Relaxed surfaces of Hf3PdN (Cmcm)

Miller indices refer to the conventional cell with roughly a = 3.3 Å, b = 11.4 Å, c = 8.8 Å. A slab's termination, or an adsorbate's site, needn't be the most stable one. Unless it was free, the lattice is the bulk crystal's, which may come from another functional.

A (130) slab (30 Hf, 10 N and 10 Pd atoms), relaxed in r2SCAN:
50
Lattice="7.509 0 0 0 8.8272 0 0 0 26.1593" pbc="T T F"
Pd 2.145 6.62 7.601
Hf 4.877 6.62 7.866
Hf 7.476 4.865 7.968
Hf 7.476 8.375 7.968
N 5.377 0.004 8.095
N 5.377 4.409 8.095
Hf 3.229 0.497 8.463
Hf 3.229 3.917 8.463
Pd 1.073 2.207 8.613
Hf 5.778 2.207 8.625
Pd 0.005 6.62 9.897
Hf 2.774 6.62 10.18
Hf 5.381 4.894 10.389
Hf 5.381 8.347 10.389
N 3.183 0.014 10.606
N 3.183 4.4 10.606
Hf 1.001 0.499 10.874
Hf 1.001 3.915 10.874
Hf 3.657 2.207 11.001
Pd 6.417 2.207 11.247
Pd 5.29 6.62 12.475
Hf 0.55 6.62 12.669
Hf 3.181 4.896 12.787
Hf 3.181 8.344 12.787
N 1.025 0 13.08
N 1.025 4.414 13.08
Hf 6.378 0.483 13.372
Hf 6.378 3.931 13.372
Hf 1.5 2.207 13.491
Pd 4.269 2.207 13.684
Pd 3.142 6.62 14.912
Hf 5.903 6.62 15.158
Hf 1.05 4.913 15.285
Hf 1.05 8.328 15.285
N 6.376 4.427 15.553
N 6.376 8.814 15.553
Hf 4.178 0.48 15.771
Hf 4.178 3.934 15.771
Hf 6.785 2.207 15.979
Pd 2.045 2.207 16.263
Pd 0.977 6.62 17.546
Hf 3.781 6.62 17.535
Hf 6.33 4.91 17.696
Hf 6.33 8.33 17.696
N 4.182 4.418 18.064
N 4.182 8.823 18.064
Hf 2.083 0.452 18.191
Hf 2.083 3.962 18.191
Hf 4.682 2.207 18.293
Pd 7.414 2.207 18.559

A (011) slab (18 Hf, 6 N and 6 Pd atoms), relaxed in r2SCAN:
30
Lattice="3.2893 0 0 0 14.3556 0 0 0 24.7038" pbc="T T F"
Hf 0 13.434 7.694
Hf 1.645 10.853 7.784
Hf 0 3.063 8.46
Pd 1.645 0.916 8.81
N 1.645 4.506 8.814
Pd 1.645 8.194 8.872
N 0 11.68 8.984
Hf 0 5.952 9.37
Hf 0 9.854 10.291
Hf 1.645 12.55 10.256
Hf 1.645 3.594 11.015
Hf 0 0.918 11.056
Hf 1.645 7.505 11.773
Pd 0 5.395 12.267
N 1.645 1.75 12.352
N 0 8.928 12.352
Pd 0 12.46 12.437
Hf 1.645 10.351 12.931
Hf 0 2.582 13.648
Hf 1.645 14.262 13.688
Hf 1.645 5.305 14.448
Hf 0 8.001 14.413
Hf 0 11.903 15.334
N 0 6.176 15.72
Pd 1.645 9.662 15.832
Pd 1.645 2.584 15.894
N 1.645 13.35 15.89
Hf 0 0.437 16.244
Hf 1.645 7.003 16.919
Hf 0 4.422 17.009

A (010) slab (18 Hf, 6 N and 6 Pd atoms), relaxed in r2SCAN:
30
Lattice="3.2893 0 0 0 8.8272 0 0 0 31.9795" pbc="T T F"
Pd 0 6.62 7.424
Hf 1.645 4.974 8.927
Hf 1.645 8.267 8.927
Hf 0 2.207 9.696
N 0 4.463 10.337
N 0 8.778 10.337
Hf 0 6.62 11.014
Hf 1.645 0.509 11.772
Hf 1.645 3.904 11.772
Pd 0 2.207 13.166
Pd 1.645 6.62 13.189
Hf 0 4.881 14.528
Hf 0 8.36 14.528
Hf 1.645 2.207 15.409
N 1.645 0 15.99
N 1.645 4.414 15.99
Hf 1.645 6.62 16.571
Hf 0 0.467 17.451
Hf 0 3.947 17.451
Pd 1.645 2.207 18.79
Pd 0 6.62 18.814
Hf 1.645 4.923 20.208
Hf 1.645 8.318 20.208
Hf 0 2.207 20.965
N 0 0.049 21.642
N 0 4.364 21.642
Hf 0 6.62 22.284
Hf 1.645 0.561 23.052
Hf 1.645 3.853 23.052
Pd 0 2.207 24.556

A (001) slab (12 Hf, 4 N and 4 Pd atoms), relaxed in r2SCAN with the first 10 atoms held:
20
Lattice="3.2893 0 0 1.6446 5.6605 0 0 0 30.9337" pbc="T T F"
Hf 3.289 0.6 11.914
Pd 1.645 2.831 11.914
Hf 3.289 4.203 13.634
N 0 0 14.12
Hf 1.645 1.457 14.606
Pd 3.289 2.829 16.327
Hf 1.645 5.06 16.327
Hf 1.645 1.457 18.048
N 0 0 18.534
Hf 3.289 4.203 19.02
Pd 3.289 2.9 7.544
Hf 1.645 5.106 7.672
Hf 1.645 1.485 9.21
N 3.289 0.011 9.752
Hf 3.289 4.206 10.181
Hf 3.289 0.633 20.695
Pd 1.645 2.944 20.816
Hf 3.289 4.332 22.565
N 3.289 0.147 23.038
Hf 1.645 1.557 23.233
